Relaxed surfaces of Sr7Nb6O21 (R-3)

Miller indices refer to the conventional cell with roughly a = 5.7 Å, c = 48.4 Å. A slab's termination, or an adsorbate's site, needn't be the most stable one. Unless it was free, the lattice is the bulk crystal's, which may come from another functional.

A (0001) slab with C added as an adsorbate (CNb6O21Sr7), relaxed in RPBE with the first 25 atoms held:
35
Lattice="5.7619 0 0 -2.8809 4.9899 0 0 0 30.5679" pbc="T T F"
Sr 0 0 6.904
O -1.168 2.14 7.078
O 1.611 2.909 7.078
O -0.444 4.931 7.078
Nb 0 3.327 7.902
Sr 2.881 1.663 8.94
O 0.271 1.653 9.402
O -1.585 3.928 9.402
O 1.314 4.399 9.402
Nb 0 0 10.479
Sr 0 3.327 11.51
O 1.485 0.702 11.723
O 4.411 0.935 11.723
O 2.746 3.353 11.723
Nb 2.881 1.663 12.866
Sr 0 0 14.034
O 2.881 0 14.034
O -1.44 2.495 14.034
O 1.44 2.495 14.034
Nb 0 3.327 15.202
O 0.135 1.637 16.345
O -1.531 4.055 16.345
O 1.396 4.288 16.345
Sr 2.881 1.663 16.558
Nb 0 0 17.589
O 1.636 0.633 18.564
O 4.527 1.104 18.653
O 2.718 3.321 18.653
Sr 0.006 3.333 18.846
Nb 2.741 1.519 20.069
O 0.471 4.921 20.754
O 0.977 2.131 20.89
O 3.1 3.022 21.58
Sr 5.477 0.331 21.909
C 2.078 2.119 21.977

A (0001) slab with C added as an adsorbate (CNb6O21Sr7), relaxed in RPBE with the first 25 atoms held:
35
Lattice="5.7619 0 0 -2.8809 4.9899 0 0 0 30.5679" pbc="T T F"
Sr 0 0 6.904
O -1.168 2.14 7.078
O 1.611 2.909 7.078
O -0.444 4.931 7.078
Nb 0 3.327 7.902
Sr 2.881 1.663 8.94
O 0.271 1.653 9.402
O -1.585 3.928 9.402
O 1.314 4.399 9.402
Nb 0 0 10.479
Sr 0 3.327 11.51
O 1.485 0.702 11.723
O 4.411 0.935 11.723
O 2.746 3.353 11.723
Nb 2.881 1.663 12.866
Sr 0 0 14.034
O 2.881 0 14.034
O -1.44 2.495 14.034
O 1.44 2.495 14.034
Nb 0 3.327 15.202
O 0.135 1.637 16.345
O -1.531 4.055 16.345
O 1.396 4.288 16.345
Sr 2.881 1.663 16.558
Nb 0 0 17.589
O 2.738 3.197 18.463
O 1.411 0.707 18.764
O 4.315 0.757 18.826
Sr 0.091 3.405 18.869
Nb 2.958 1.911 20.129
O -1.406 3.063 20.687
O 1.589 2.903 20.878
Sr 0.141 0.063 21.155
C 2.49 0.496 21.916
O 3.667 0.856 22.034
